Relaxed surfaces of CoAlO3 (P21/c)

Miller indices refer to the conventional cell with roughly a = 7.0 Å, b = 4.7 Å, c = 5.1 Å, beta = 95.9°. A slab's termination, or an adsorbate's site, needn't be the most stable one. Unless it was free, the lattice is the bulk crystal's, which may come from another functional.

A (011) slab with H2O added as an adsorbate (12 Al, 12 Co, 2 H and 37 O atoms), relaxed in r2SCAN with the first 20 atoms held:
63
Lattice="6.9907 0 0 -0.525 6.9757 0 0 0 23.1122" pbc="T T F"
O 5.478 0.428 5.798
O 2.943 1.53 5.78
O 1.674 3.886 5.821
O 6.215 4.981 5.803
Al 4.598 1.999 6.243
Al 1.283 2.198 6.235
Co 0.908 5.554 6.225
Co 4.533 5.662 6.218
O 0.999 0.353 6.744
O 6.481 2.44 6.713
O 4.267 3.773 6.773
O 2.727 5.953 6.8
Co 2.754 0.656 7.494
Co 6.274 0.671 7.486
Al 6.051 4.107 7.469
Al 2.588 4.159 7.473
O 4.506 1.316 7.949
O 0.752 4.781 7.9
O 5.276 5.874 7.895
O 1.998 2.398 7.954
O 5.529 3.622 9.202
O 3.003 4.675 9.22
O 2.248 0.148 9.252
O 6.759 1.257 9.268
Al 1.463 1.881 9.627
Al 4.958 1.876 9.626
Co 1.249 5.368 9.635
Co 4.735 5.356 9.621
O 4.797 0.07 10.3
O 3.277 2.213 10.304
O 1.028 3.556 10.314
O 6.498 5.699 10.308
Co 3.054 0.399 10.975
Co 6.56 0.414 10.987
Al 2.837 3.884 11.007
Al 6.337 3.892 10.98
O 4.538 4.512 11.34
O 1.301 1.096 11.394
O 5.768 2.146 11.401
O 2.055 5.617 11.356
O 3.546 0.995 12.7
O 2.314 3.382 12.689
O -0.209 4.455 12.66
O 5.48 6.867 12.709
Al 1.731 1.643 13.142
Al 5.228 1.666 13.127
Co 1.551 5.103 13.115
Co 5.003 5.097 13.106
O 0.032 1.977 13.829
O 3.283 5.439 13.819
O 1.043 6.793 13.792
O 4.821 3.322 13.856
Al 6.687 3.747 14.339
Co 6.751 0.115 14.379
Co 3.382 0.218 14.362
Al 3.05 3.595 14.55
O 5.068 0.787 14.808
O 2.613 1.87 14.796
O 1.326 4.246 14.838
O 5.784 5.324 14.846
H 4.641 4.845 15.787
O 3.886 4.246 16.162
H 3.311 4.779 16.72

A (011) slab with H2O added as an adsorbate (12 Al, 12 Co, 2 H and 37 O atoms), relaxed in r2SCAN with the first 20 atoms held:
63
Lattice="6.9907 0 0 -0.525 6.9757 0 0 0 23.1122" pbc="T T F"
O 5.478 0.428 5.798
O 2.943 1.53 5.78
O 1.674 3.886 5.821
O 6.215 4.981 5.803
Al 4.598 1.999 6.243
Al 1.283 2.198 6.235
Co 0.908 5.554 6.225
Co 4.533 5.662 6.218
O 0.999 0.353 6.744
O 6.481 2.44 6.713
O 4.267 3.773 6.773
O 2.727 5.953 6.8
Co 2.754 0.656 7.494
Co 6.274 0.671 7.486
Al 6.051 4.107 7.469
Al 2.588 4.159 7.473
O 4.506 1.316 7.949
O 0.752 4.781 7.9
O 5.276 5.874 7.895
O 1.998 2.398 7.954
O 5.529 3.621 9.203
O 3.002 4.676 9.217
O 2.249 0.147 9.254
O 6.758 1.258 9.268
Al 1.458 1.878 9.624
Al 4.962 1.875 9.627
Co 1.245 5.368 9.636
Co 4.736 5.354 9.623
O 4.796 0.069 10.301
O 3.278 2.21 10.301
O 1.028 3.556 10.316
O 6.495 5.696 10.311
Co 3.059 0.399 10.975
Co 6.549 0.409 10.99
Al 2.847 3.887 10.985
Al 6.333 3.893 10.987
O 4.537 4.513 11.347
O 1.299 1.089 11.385
O 5.766 2.147 11.411
O 2.059 5.616 11.358
O 3.547 1.003 12.715
O 2.31 3.362 12.668
O -0.197 4.453 12.667
O 5.503 6.878 12.734
Al 1.714 1.604 13.108
Al 5.263 1.643 13.146
Co 1.555 5.11 13.113
Co 5.032 5.104 13.136
O 0.054 2.01 13.838
O 1.071 6.794 13.783
O 4.813 3.32 13.908
O 3.314 5.419 13.862
Co 6.802 0.135 14.448
Co 3.416 0.205 14.373
Al 3.026 3.567 14.375
Al 6.698 3.777 14.371
O 5.075 0.807 14.827
O 2.604 1.87 14.831
O 1.37 4.249 14.849
O 5.825 5.342 14.825
H 1.389 1.119 15.887
O 0.593 0.591 16.185
H 0.398 6.74 16.559

A (011) slab with H2O added as an adsorbate (12 Al, 12 Co, 2 H and 37 O atoms), relaxed in r2SCAN with the first 20 atoms held:
63
Lattice="6.9907 0 0 -0.525 6.9757 0 0 0 23.1122" pbc="T T F"
O 5.478 0.428 5.798
O 2.943 1.53 5.78
O 1.674 3.886 5.821
O 6.215 4.981 5.803
Al 4.598 1.999 6.243
Al 1.283 2.198 6.235
Co 0.908 5.554 6.225
Co 4.533 5.662 6.218
O 0.999 0.353 6.744
O 6.481 2.44 6.713
O 4.267 3.773 6.773
O 2.727 5.953 6.8
Co 2.754 0.656 7.494
Co 6.274 0.671 7.486
Al 6.051 4.107 7.469
Al 2.588 4.159 7.473
O 4.506 1.316 7.949
O 0.752 4.781 7.9
O 5.276 5.874 7.895
O 1.998 2.398 7.954
O 5.531 3.625 9.2
O 3.004 4.678 9.218
O 2.251 0.148 9.255
O 6.759 1.251 9.267
Al 1.46 1.883 9.624
Al 4.96 1.885 9.621
Co 1.246 5.368 9.637
Co 4.74 5.351 9.626
O 4.796 0.067 10.303
O 3.276 2.211 10.303
O 1.024 3.558 10.315
O 6.5 5.696 10.321
Co 3.057 0.395 10.98
Co 6.554 0.41 10.988
Al 2.845 3.896 10.988
Al 6.343 3.904 11.02
O 4.54 4.51 11.349
O 1.301 1.087 11.38
O 5.762 2.149 11.377
O 2.041 5.614 11.36
O 3.556 0.997 12.719
O 2.29 3.373 12.654
O -0.222 4.412 12.725
O 5.486 6.876 12.733
Al 1.694 1.651 13.101
Al 5.262 1.706 13.084
Co 1.514 5.083 13.127
Co 5.041 5.094 13.148
O 0.026 1.966 13.765
O 1.048 6.784 13.761
O 4.765 3.323 13.861
O 3.292 5.429 13.865
Co 6.824 0.118 14.375
Co 3.323 0.222 14.384
Al 3.01 3.585 14.377
Al 6.633 3.698 14.678
O 5.071 0.806 14.849
O 2.582 1.881 14.79
O 1.363 4.249 14.837
O 5.822 5.385 14.824
H 5.237 1.528 15.54
O 6.045 2.844 16.145
H 6.582 2.804 16.936

A (011) slab with H2O added as an adsorbate (12 Al, 12 Co, 2 H and 37 O atoms), relaxed in r2SCAN with the first 20 atoms held:
63
Lattice="6.9907 0 0 -0.525 6.9757 0 0 0 23.1122" pbc="T T F"
O 5.478 0.428 5.798
O 2.943 1.53 5.78
O 1.674 3.886 5.821
O 6.215 4.981 5.803
Al 4.598 1.999 6.243
Al 1.283 2.198 6.235
Co 0.908 5.554 6.225
Co 4.533 5.662 6.218
O 0.999 0.353 6.744
O 6.481 2.44 6.713
O 4.267 3.773 6.773
O 2.727 5.953 6.8
Co 2.754 0.656 7.494
Co 6.274 0.671 7.486
Al 6.051 4.107 7.469
Al 2.588 4.159 7.473
O 4.506 1.316 7.949
O 0.752 4.781 7.9
O 5.276 5.874 7.895
O 1.998 2.398 7.954
O 5.531 3.623 9.202
O 3.003 4.678 9.218
O 2.249 0.147 9.254
O 6.759 1.255 9.266
Al 1.46 1.881 9.625
Al 4.96 1.882 9.624
Co 1.245 5.367 9.637
Co 4.74 5.351 9.625
O 4.796 0.067 10.3
O 3.276 2.211 10.3
O 1.024 3.557 10.316
O 6.499 5.695 10.319
Co 3.057 0.396 10.976
Co 6.554 0.412 10.985
Al 2.842 3.892 10.986
Al 6.34 3.897 11.011
O 4.538 4.509 11.346
O 1.301 1.084 11.384
O 5.76 2.148 11.39
O 2.047 5.617 11.361
O 3.551 0.998 12.715
O 2.296 3.371 12.656
O -0.215 4.427 12.712
O 5.481 6.872 12.712
Al 1.71 1.625 13.114
Al 5.25 1.681 13.113
Co 1.531 5.102 13.127
Co 5.027 5.098 13.133
O 0.039 1.977 13.772
O 1.055 6.79 13.795
O 4.782 3.331 13.871
O 3.299 5.43 13.863
Co 6.784 0.114 14.364
Co 3.381 0.23 14.388
Al 3.012 3.583 14.364
Al 6.655 3.737 14.526
O 5.092 0.828 14.831
O 2.609 1.89 14.803
O 1.363 4.246 14.841
O 5.808 5.373 14.819
H 5.61 1.999 15.803
O 6.109 2.825 16.15
H -0.144 2.522 16.69

A (011) slab with NH3 added as an adsorbate (12 Al, 12 Co, 3 H, 1 N and 36 O atoms), relaxed in r2SCAN with the first 20 atoms held:
64
Lattice="6.9907 0 0 -0.525 6.9757 0 0 0 23.1122" pbc="T T F"
O 5.478 0.428 5.798
O 2.943 1.53 5.78
O 1.674 3.886 5.821
O 6.215 4.981 5.803
Al 4.598 1.999 6.243
Al 1.283 2.198 6.235
Co 0.908 5.554 6.225
Co 4.533 5.662 6.218
O 0.999 0.353 6.744
O 6.481 2.44 6.713
O 4.267 3.773 6.773
O 2.727 5.953 6.8
Co 2.754 0.656 7.494
Co 6.274 0.671 7.486
Al 6.051 4.107 7.469
Al 2.588 4.159 7.473
O 4.506 1.316 7.949
O 0.752 4.781 7.9
O 5.276 5.874 7.895
O 1.998 2.398 7.954
O 5.53 3.623 9.203
O 3.004 4.678 9.217
O 2.249 0.148 9.253
O 6.758 1.255 9.267
Al 1.46 1.881 9.624
Al 4.961 1.881 9.625
Co 1.245 5.369 9.635
Co 4.74 5.352 9.625
O 4.797 0.068 10.3
O 3.277 2.212 10.3
O 1.024 3.557 10.314
O 6.498 5.695 10.32
Co 3.057 0.398 10.975
Co 6.556 0.411 10.987
Al 2.842 3.892 10.982
Al 6.341 3.894 11.012
O 4.539 4.508 11.349
O 1.3 1.086 11.385
O 5.763 2.146 11.399
O 2.047 5.619 11.356
O 2.291 3.368 12.649
O 3.549 0.999 12.711
O -0.211 4.424 12.715
O 5.485 6.867 12.71
Al 1.706 1.616 13.118
Al 5.249 1.677 13.129
Co 1.534 5.109 13.119
Co 5.031 5.096 13.133
O 0.039 1.979 13.798
O 3.304 5.431 13.849
O 1.051 6.792 13.799
O 4.781 3.329 13.881
Al 3.012 3.579 14.341
Co 6.769 0.112 14.369
Co 3.388 0.22 14.377
Al 6.68 3.741 14.524
O 5.081 0.801 14.818
O 2.616 1.89 14.806
O 1.385 4.265 14.833
O 5.808 5.368 14.829
H 5.675 2.117 16.119
N 6.289 2.922 16.308
H 0.156 2.587 16.735
H 5.834 3.56 16.95

A (011) slab with NH3 added as an adsorbate (12 Al, 12 Co, 3 H, 1 N and 36 O atoms), relaxed in r2SCAN with the first 20 atoms held:
64
Lattice="6.9907 0 0 -0.525 6.9757 0 0 0 23.1122" pbc="T T F"
O 5.478 0.428 5.798
O 2.943 1.53 5.78
O 1.674 3.886 5.821
O 6.215 4.981 5.803
Al 4.598 1.999 6.243
Al 1.283 2.198 6.235
Co 0.908 5.554 6.225
Co 4.533 5.662 6.218
O 0.999 0.353 6.744
O 6.481 2.44 6.713
O 4.267 3.773 6.773
O 2.727 5.953 6.8
Co 2.754 0.656 7.494
Co 6.274 0.671 7.486
Al 6.051 4.107 7.469
Al 2.588 4.159 7.473
O 4.506 1.316 7.949
O 0.752 4.781 7.9
O 5.276 5.874 7.895
O 1.998 2.398 7.954
O 5.531 3.621 9.203
O 3.004 4.681 9.217
O 2.247 0.146 9.251
O 6.759 1.257 9.27
Al 1.463 1.876 9.626
Al 4.96 1.875 9.627
Co 1.246 5.369 9.635
Co 4.738 5.356 9.624
O 4.799 0.071 10.301
O 3.278 2.214 10.296
O 1.028 3.555 10.312
O 6.499 5.697 10.31
Co 3.062 0.407 10.974
Co 6.559 0.412 10.987
Al 2.842 3.888 10.983
Al 6.337 3.888 10.983
O 4.538 4.509 11.346
O 1.303 1.086 11.394
O 5.767 2.145 11.41
O 2.059 5.621 11.362
O 3.546 0.985 12.716
O 2.3 3.367 12.658
O -0.2 4.455 12.663
O 5.492 6.861 12.714
Al 1.743 1.584 13.135
Al 5.219 1.636 13.134
Co 1.553 5.113 13.118
Co 5.022 5.093 13.127
O 0.048 1.982 13.83
O 1.048 6.783 13.821
O 4.821 3.318 13.895
O 3.305 5.395 13.868
Al 3.027 3.552 14.348
Al 6.696 3.748 14.347
Co 6.762 0.103 14.386
Co 3.382 0.183 14.466
O 5.099 0.797 14.824
O 2.62 1.891 14.822
O 5.821 5.328 14.831
O 1.358 4.236 14.858
H 1.955 5.713 16.169
N 2.582 6.519 16.245
H 3.477 6.25 16.638
H 2.697 0.29 16.795

A (011) slab with NH3 added as an adsorbate (12 Al, 12 Co, 3 H, 1 N and 36 O atoms), relaxed in r2SCAN with the first 20 atoms held:
64
Lattice="6.9907 0 0 -0.525 6.9757 0 0 0 23.1122" pbc="T T F"
O 5.478 0.428 5.798
O 2.943 1.53 5.78
O 1.674 3.886 5.821
O 6.215 4.981 5.803
Al 4.598 1.999 6.243
Al 1.283 2.198 6.235
Co 0.908 5.554 6.225
Co 4.533 5.662 6.218
O 0.999 0.353 6.744
O 6.481 2.44 6.713
O 4.267 3.773 6.773
O 2.727 5.953 6.8
Co 2.754 0.656 7.494
Co 6.274 0.671 7.486
Al 6.051 4.107 7.469
Al 2.588 4.159 7.473
O 4.506 1.316 7.949
O 0.752 4.781 7.9
O 5.276 5.874 7.895
O 1.998 2.398 7.954
O 5.529 3.62 9.203
O 3.003 4.677 9.217
O 2.249 0.147 9.256
O 6.759 1.26 9.266
Al 1.458 1.877 9.626
Al 4.963 1.873 9.627
Co 1.245 5.368 9.636
Co 4.736 5.354 9.622
O 4.793 0.068 10.299
O 3.278 2.209 10.301
O 1.029 3.556 10.315
O 6.495 5.695 10.309
Co 3.058 0.399 10.979
Co 6.545 0.408 10.987
Al 2.847 3.886 10.982
Al 6.333 3.89 10.983
O 4.538 4.513 11.346
O 1.298 1.086 11.392
O 5.767 2.146 11.413
O 2.06 5.616 11.361
O 3.55 0.998 12.718
O 2.308 3.363 12.663
O -0.193 4.457 12.66
O 5.505 6.877 12.726
Al 1.716 1.6 13.122
Al 5.269 1.626 13.148
Co 1.558 5.111 13.117
Co 5.033 5.101 13.131
O 1.074 6.791 13.802
O 0.055 2.001 13.855
O 4.822 3.31 13.898
O 3.316 5.415 13.865
Al 6.703 3.77 14.35
Co 3.411 0.208 14.381
Al 3.036 3.566 14.36
Co 6.804 0.114 14.468
O 5.079 0.795 14.848
O 2.627 1.88 14.823
O 5.82 5.323 14.826
O 1.37 4.24 14.852
H 1.257 1.097 16.128
N 0.486 0.429 16.239
H 0.306 6.532 16.626
H 6.74 0.798 16.829

A (011) slab (12 Al, 12 Co and 36 O atoms), relaxed in r2SCAN with the first 20 atoms held:
60
Lattice="6.9907 0 0 -0.525 6.9757 0 0 0 23.1122" pbc="T T F"
O 5.478 0.428 5.798
O 2.943 1.53 5.78
O 1.674 3.886 5.821
O 6.215 4.981 5.803
Al 4.598 1.999 6.243
Al 1.283 2.198 6.235
Co 0.908 5.554 6.225
Co 4.533 5.662 6.218
O 0.999 0.353 6.744
O 6.481 2.44 6.713
O 4.267 3.773 6.773
O 2.727 5.953 6.8
Co 2.754 0.656 7.494
Co 6.274 0.671 7.486
Al 6.051 4.107 7.469
Al 2.588 4.159 7.473
O 4.506 1.316 7.949
O 0.752 4.781 7.9
O 5.276 5.874 7.895
O 1.998 2.398 7.954
O 5.53 3.62 9.202
O 3.003 4.678 9.217
O 2.248 0.148 9.254
O 6.759 1.257 9.27
Al 1.462 1.879 9.627
Al 4.96 1.875 9.627
Co 1.246 5.368 9.635
Co 4.737 5.354 9.622
O 4.797 0.068 10.302
O 3.278 2.21 10.3
O 1.027 3.556 10.312
O 6.498 5.698 10.31
Co 3.058 0.398 10.977
Co 6.558 0.412 10.99
Al 2.843 3.887 10.986
Al 6.336 3.891 10.985
O 4.537 4.509 11.342
O 1.301 1.088 11.396
O 5.765 2.146 11.41
O 2.056 5.618 11.358
O 3.552 0.985 12.713
O 2.307 3.367 12.659
O -0.202 4.45 12.664
O 5.494 6.867 12.717
Al 1.717 1.606 13.139
Al 5.244 1.658 13.142
Co 1.551 5.109 13.119
Co 5.021 5.094 13.126
O 0.038 1.992 13.839
O 1.052 6.789 13.812
O 4.814 3.325 13.9
O 3.305 5.413 13.869
Co 6.763 0.103 14.393
Co 3.398 0.212 14.388
Al 3.022 3.568 14.377
Al 6.697 3.767 14.369
O 5.081 0.786 14.81
O 2.631 1.88 14.793
O 1.362 4.236 14.832
O 5.817 5.337 14.814
